Relaxed crystal structures

NaTi6O12 (C2/m), relaxed in r2SCAN:
{"group": "C2/m", "cell": {"a": 16.738, "b": 3.76, "c": 9.363, "beta": 129.4}, "sites": [["Na", "2b", 0, 0.5, 0], ["Ti", "4i", 0.1019, 0, 0.7111], ["Ti", "4i", 0.1573, 0, 0.4364], ["Ti", "4i", 0.2235, 0, 0.1951], ["O", "4i", 0.2401, 0, 0.7411], ["O", "4i", 0.0415, 0, 0.4216], ["O", "4i", 0.3034, 0, 0.5011], ["O", "4i", 0.1077, 0, 0.1993], ["O", "4i", 0.3673, 0, 0.2797], ["O", "4i", 0.145, 0, 0.949]]}

CaTi6O12 (C2/m), relaxed in r2SCAN:
{"group": "C2/m", "cell": {"a": 17.029, "b": 3.749, "c": 9.262, "beta": 129.82}, "sites": [["Ca", "2b", 0, 0.5, 0], ["Ti", "4i", 0.0964, 0, 0.6824], ["Ti", "4i", 0.1605, 0, 0.4483], ["Ti", "4i", 0.2215, 0, 0.1856], ["O", "4i", 0.2474, 0, 0.7436], ["O", "4i", 0.0379, 0, 0.4002], ["O", "4i", 0.3042, 0, 0.5046], ["O", "4i", 0.1048, 0, 0.1876], ["O", "4i", 0.3686, 0, 0.2919], ["O", "4i", 0.1476, 0, 0.9442]]}

NaTi5O10 (P2/m), relaxed in r2SCAN:
{"group": "P2/m", "cell": {"a": 6.368, "b": 3.877, "c": 8.372, "beta": 111.58}, "sites": [["Na", "1h", 0.5, 0.5, 0.5], ["Ti", "1b", 0, 0.5, 0], ["Ti", "2m", 1.0094, 0, 0.2875], ["Ti", "2m", 0.3838, 0, 0.1207], ["O", "1a", 0, 0, 0], ["O", "1c", 0, 0, 0.5], ["O", "2m", 0.3232, 0, 0.3233], ["O", "2m", 0.6788, 0, 0.1426], ["O", "2n", 1.0022, 0.5, 0.2416], ["O", "2n", 0.3332, 0.5, 0.1013]]}

NaTi6O12 (C2/m), no spin, relaxed in r2SCAN:
{"group": "C2/m", "cell": {"a": 16.708, "b": 3.767, "c": 9.36, "beta": 129.35}, "sites": [["Na", "2b", 0, 0.5, 0], ["Ti", "4i", 0.1028, 0, 0.7135], ["Ti", "4i", 0.1569, 0, 0.4361], ["Ti", "4i", 0.2251, 0, 0.1977], ["O", "4i", 0.2391, 0, 0.7406], ["O", "4i", 0.0406, 0, 0.4191], ["O", "4i", 0.3036, 0, 0.5018], ["O", "4i", 0.1083, 0, 0.1994], ["O", "4i", 0.3697, 0, 0.2847], ["O", "4i", 0.1469, 0, 0.9508]]}

KTi6O12 (C2/m), relaxed in r2SCAN:
{"group": "C2/m", "cell": {"a": 16.702, "b": 3.806, "c": 9.271, "beta": 127.63}, "sites": [["K", "2b", 0, 0.5, 0], ["Ti", "4i", 0.0999, 0, 0.7135], ["Ti", "4i", 0.1603, 0, 0.4438], ["Ti", "4i", 0.2305, 0, 0.2004], ["O", "4i", 0.2346, 0, 0.739], ["O", "4i", 0.0411, 0, 0.4178], ["O", "4i", 0.3048, 0, 0.5017], ["O", "4i", 0.1194, 0, 0.2141], ["O", "4i", 0.3722, 0, 0.2819], ["O", "4i", 0.1483, 0, 0.9542]]}

NaTi6O11 (C2/m), relaxed in r2SCAN:
{"group": "C2/m", "cell": {"a": 17.361, "b": 3.949, "c": 6.357, "beta": 97.03}, "sites": [["Na", "2b", 0, 0.5, 0], ["Ti", "4i", 0.0974, 0, 0.4255], ["Ti", "4i", 0.1752, 0, 0.0023], ["Ti", "4i", 0.7254, 0, 0.3578], ["O", "2c", 0, 0, 0.5], ["O", "4i", 0.083, 0, 0.1053], ["O", "4i", 0.1607, 0, 0.7106], ["O", "4i", 0.2185, 0, 0.34], ["O", "4i", 0.6179, 0, 0.408], ["O", "4i", 0.7024, 0, 0.0368]]}

Na2Ti4O9 (C2/m), relaxed in r2SCAN:
{"group": "C2/m", "cell": {"a": 14.956, "b": 3.745, "c": 6.56, "beta": 108.4}, "sites": [["Na", "4i", 0.4729, 0, 0.2479], ["Ti", "4i", 0.1289, 0, 0.1487], ["Ti", "4i", 0.1993, 0, 0.6508], ["O", "2a", 0, 0, 0], ["O", "4i", 0.2644, 0, 0.3602], ["O", "4i", 0.0939, 0, 0.4117], ["O", "4i", 0.3452, 0, 0.8366], ["O", "4i", 0.147, 0, 0.8565]]}

Na2Ti6O11 (C2/m), relaxed in r2SCAN:
{"group": "C2/m", "cell": {"a": 16.974, "b": 4.048, "c": 6.296, "beta": 97.9}, "sites": [["Na", "4i", 0.5424, 0, 0.7603], ["Ti", "4i", 0.1023, 0, 0.4193], ["Ti", "4i", 0.1788, 0, 0.0144], ["Ti", "4i", 0.7178, 0, 0.3499], ["O", "2c", 0, 0, 0.5], ["O", "4i", 0.0822, 0, 0.1011], ["O", "4i", 0.1602, 0, 0.7102], ["O", "4i", 0.2214, 0, 0.3461], ["O", "4i", 0.6057, 0, 0.4099], ["O", "4i", 0.6979, 0, 0.027]]}

Na2Ti6O11 (C2/m), relaxed in r2SCAN:
{"group": "C2/m", "cell": {"a": 16.661, "b": 3.922, "c": 6.623, "beta": 93.05}, "sites": [["Na", "4i", 0.4814, 0, 0.7449], ["Ti", "4i", 0.1085, 0, 0.9458], ["Ti", "4i", 0.1731, 0, 0.5168], ["Ti", "4i", 0.2646, 0, 0.144], ["O", "2a", 0, 0, 0], ["O", "4i", 0.0798, 0, 0.6382], ["O", "4i", 0.1468, 0, 0.2428], ["O", "4i", 0.2264, 0, 0.8371], ["O", "4i", 0.2991, 0, 0.4521], ["O", "4i", 0.3828, 0, 0.0664]]}

TiWO5 (P21), relaxed in PBEsol:
{"group": "P2_1", "cell": {"a": 3.726, "b": 6.088, "c": 7.193, "beta": 90.23}, "sites": [["W", "2a", -0.0065, 0.235, 0.8596], ["Ti", "2a", 0.959, 0.7901, 0.6297], ["O", "2a", 0.4985, 0.1991, 0.8932], ["O", "2a", 0.4991, 0.7945, 0.6045], ["O", "2a", -0.0052, 0.4949, 0.7493], ["O", "2a", -0.0048, 0.8894, 0.9008], ["O", "2a", 0.0006, 0.1146, 0.6141]]}

Na2Ti5O11 (C2/m), relaxed in PBEsol:
{"group": "C2/m", "cell": {"a": 16.648, "b": 3.75, "c": 6.492, "beta": 90.88}, "sites": [["Na", "4i", 0.5684, 0, 0.6646], ["Ti", "2a", 0, 0, 0], ["Ti", "4i", 0.1409, 0, 0.2758], ["Ti", "4i", 0.2142, 0, 0.814], ["O", "2b", 0, 0.5, 0], ["O", "4i", 0.0331, 0, 0.2951], ["O", "4i", 0.1179, 0, 0.9647], ["O", "4i", 0.1622, 0, 0.5717], ["O", "4i", 0.2602, 0, 0.1451], ["O", "4i", 0.3301, 0, 0.7283]]}

Na2Ti4O9 (C2/m), relaxed in PBEsol:
{"group": "C2/m", "cell": {"a": 14.898, "b": 3.743, "c": 6.531, "beta": 108.21}, "sites": [["Na", "4i", 0.4724, 0, 0.2482], ["Ti", "4i", 0.1293, 0, 0.1484], ["Ti", "4i", 0.1998, 0, 0.6492], ["O", "2a", 0, 0, 0], ["O", "4i", 0.2644, 0, 0.3622], ["O", "4i", 0.0936, 0, 0.4128], ["O", "4i", 0.3453, 0, 0.8355], ["O", "4i", 0.1484, 0, 0.8588]]}

Na2Ti5O10 (P2/m), relaxed in r2SCAN:
{"group": "P2/m", "cell": {"a": 6.363, "b": 3.956, "c": 8.163, "beta": 111.04}, "sites": [["Na", "2n", 0.3107, 0.5, 0.6097], ["Ti", "1b", 0, 0.5, 0], ["Ti", "2m", 0.0142, 0, 0.2781], ["Ti", "2m", 0.3659, 0, 0.1101], ["O", "1a", 0, 0, 0], ["O", "1c", 0, 0, 0.5], ["O", "2m", 0.3251, 0, 0.3255], ["O", "2m", 0.6748, 0, 0.152], ["O", "2n", -0.0019, 0.5, 0.2533], ["O", "2n", 0.3383, 0.5, 0.1033]]}

Na2Ti4O9 (P21/m), relaxed in r2SCAN:
{"group": "P2_1/m", "cell": {"a": 8.903, "b": 3.766, "c": 11.908, "beta": 108.3}, "sites": [["Na", "2e", 0.6778, 0.25, 0.0638], ["Na", "2e", 0.6034, 0.25, 0.3351], ["Ti", "2e", 0.2716, 0.25, 0.1451], ["Ti", "2e", 0.1909, 0.25, 0.3816], ["Ti", "2e", 0.094, 0.25, 0.608], ["Ti", "2e", 0.005, 0.25, 0.8347], ["O", "2e", 0.4525, 0.25, 0.1225], ["O", "2e", 0.3492, 0.25, 0.3241], ["O", "2e", 0.2671, 0.25, 0.5489], ["O", "2e", 0.1844, 0.25, 0.7638], ["O", "2e", 0.1424, 0.25, 0.976], ["O", "2e", 0.0404, 0.25, 0.2023], ["O", "2e", 0.9582, 0.25, 0.4194], ["O", "2e", 0.8752, 0.25, 0.6371], ["O", "2e", 0.7929, 0.25, 0.8553]]}

Na2Ti4O9 (C2/m), relaxed in r2SCAN:
{"group": "C2/m", "cell": {"a": 31.668, "b": 3.757, "c": 9.188, "beta": 88}, "sites": [["Na", "4i", 0.4808, 0, 0.2793], ["Na", "4i", 0.225, 0, 0.371], ["Na", "4i", 0.2072, 0, 0.0171], ["Ti", "4i", 0.0538, 0, 0.0626], ["Ti", "4i", 0.0767, 0, 0.3869], ["Ti", "4i", 0.1078, 0, 0.7036], ["Ti", "4i", 0.6851, 0, 0.7753], ["Ti", "4i", 0.6535, 0, 0.4632], ["Ti", "4i", 0.6281, 0, 0.1443], ["O", "2a", 0, 0, 0], ["O", "4i", 0.032, 0, 0.2715], ["O", "4i", 0.0594, 0, 0.5778], ["O", "4i", 0.0773, 0, 0.8658], ["O", "4i", 0.1131, 0, 0.1724], ["O", "4i", 0.1394, 0, 0.478], ["O", "4i", 0.1683, 0, 0.7712], ["O", "4i", 0.735, 0, 0.8443], ["O", "4i", 0.7027, 0, 0.5619], ["O", "4i", 0.6751, 0, 0.2753], ["O", "4i", 0.6584, 0, 0.9823], ["O", "4i", 0.6209, 0, 0.6708], ["O", "4i", 0.5937, 0, 0.3684], ["O", "4i", 0.5674, 0, 0.0754]]}
